Relaxed structures: Pd3Ag

In Pd3Ag, a fraction x of the Pd atoms was replaced by Pt. Every composition used one cell of 8 atoms with 6 of these sites, and the atoms and the lattice relaxed.

Pd3Ag (Cmmm), relaxed in BEEF-vdW (VASP):
{"group": "Cmmm", "cell": {"a": 5.655, "b": 8.187, "c": 2.826}, "sites": [["Ag", "2b", 0, 0.5, 0], ["Pd", "2a", 0, 0, 0], ["Pd", "4f", 0.25, 0.25, 0.5]]}

Pd3Ag (Cmmm), relaxed in r2SCAN+D3(BJ)-ATM (our DFT code):
{"group": "Cmmm", "cell": {"a": 5.524, "b": 8.014, "c": 2.76}, "sites": [["Ag", "2b", 0, 0.5, 0], ["Pd", "2a", 0, 0, 0], ["Pd", "4f", 0.25, 0.25, 0.5]]}

Pd5PtAg2 (Immm), relaxed in PBEsol (our DFT code):
{"group": "Immm", "cell": {"a": 5.497, "b": 5.534, "c": 7.9}, "sites": [["Ag", "2c", 0, 0, 0.5], ["Ag", "2d", 0, 0.5, 0], ["Pd", "2b", 0, 0.5, 0.5], ["Pd", "8k", 0.25, 0.25, 0.25], ["Pt", "2a", 0, 0, 0]]}

Pd5PtAg2 (Immm), relaxed in r2SCAN+D3(BJ)-ATM (our DFT code):
{"group": "Immm", "cell": {"a": 5.524, "b": 5.563, "c": 7.955}, "sites": [["Ag", "2c", 0, 0, 0.5], ["Ag", "2d", 0, 0.5, 0], ["Pd", "2b", 0, 0.5, 0.5], ["Pd", "8k", 0.25, 0.25, 0.25], ["Pt", "2a", 0, 0, 0]]}

Pd3Pt3Ag2 (C2/m), relaxed in PBEsol (our DFT code):
{"group": "C2/m", "cell": {"a": 7.782, "b": 7.942, "c": 5.504, "beta": 134.69}, "sites": [["Ag", "2b", 0, 0.5, 0], ["Ag", "2d", 0, 0.5, 0.5], ["Pd", "2c", 0, 0, 0.5], ["Pd", "4f", 0.25, 0.25, 0.5], ["Pt", "2a", 0, 0, 0], ["Pt", "4e", 0.25, 0.25, 0]]}

Pd3Pt3Ag2 (C2/m), relaxed in BEEF-vdW (VASP):
{"group": "C2/m", "cell": {"a": 7.971, "b": 8.162, "c": 5.642, "beta": 134.67}, "sites": [["Ag", "2b", 0, 0.5, 0], ["Ag", "2d", 0, 0.5, 0.5], ["Pd", "2c", 0, 0, 0.5], ["Pd", "4f", 0.25, 0.25, 0.5], ["Pt", "2a", 0, 0, 0], ["Pt", "4e", 0.25, 0.25, 0]]}

Pd3Pt3Ag2 (C2/m), relaxed in r2SCAN+D3(BJ)-ATM (our DFT code):
{"group": "C2/m", "cell": {"a": 7.812, "b": 8.003, "c": 5.527, "beta": 134.65}, "sites": [["Ag", "2b", 0, 0.5, 0], ["Ag", "2d", 0, 0.5, 0.5], ["Pd", "2c", 0, 0, 0.5], ["Pd", "4f", 0.25, 0.25, 0.5], ["Pt", "2a", 0, 0, 0], ["Pt", "4e", 0.25, 0.25, 0]]}

Pd3Pt3Ag2 (C2/m), relaxed in HSE06 (our DFT code):
{"group": "C2/m", "cell": {"a": 7.776, "b": 8.11, "c": 5.494, "beta": 134.36}, "sites": [["Ag", "2b", 0, 0.5, 0], ["Ag", "2d", 0, 0.5, 0.5], ["Pd", "2c", 0, 0, 0.5], ["Pd", "4f", 0.25, 0.25, 0.5], ["Pt", "2a", 0, 0, 0], ["Pt", "4e", 0.25, 0.25, 0]]}

PdPt5Ag2 (Immm), relaxed in PBEsol (our DFT code):
{"group": "Immm", "cell": {"a": 5.501, "b": 5.522, "c": 8.026}, "sites": [["Ag", "2c", 0, 0, 0.5], ["Ag", "2d", 0, 0.5, 0], ["Pd", "2b", 0, 0.5, 0.5], ["Pt", "2a", 0, 0, 0], ["Pt", "8k", 0.25, 0.25, 0.25]]}

PdPt5Ag2 (Immm), relaxed in r2SCAN+D3(BJ)-ATM (our DFT code):
{"group": "Immm", "cell": {"a": 5.52, "b": 5.54, "c": 8.092}, "sites": [["Ag", "2c", 0, 0, 0.5], ["Ag", "2d", 0, 0.5, 0], ["Pd", "2b", 0, 0.5, 0.5], ["Pt", "2a", 0, 0, 0], ["Pt", "8k", 0.25, 0.25, 0.25]]}

Pt3Ag (Cmmm), relaxed in r2SCAN (our DFT code):
{"group": "Cmmm", "cell": {"a": 5.597, "b": 8.068, "c": 2.765}, "sites": [["Ag", "2b", 0, 0.5, 0], ["Pt", "2a", 0, 0, 0], ["Pt", "4f", 0.25, 0.25, 0.5]]}

Pt3Ag (Cmmm), relaxed in BEEF-vdW (VASP):
{"group": "Cmmm", "cell": {"a": 5.679, "b": 8.197, "c": 2.81}, "sites": [["Ag", "2b", 0, 0.5, 0], ["Pt", "2a", 0, 0, 0], ["Pt", "4f", 0.25, 0.25, 0.5]]}

Pt3Ag (Cmmm), relaxed in r2SCAN+D3(BJ)-ATM (our DFT code):
{"group": "Cmmm", "cell": {"a": 5.584, "b": 8.049, "c": 2.758}, "sites": [["Ag", "2b", 0, 0.5, 0], ["Pt", "2a", 0, 0, 0], ["Pt", "4f", 0.25, 0.25, 0.5]]}
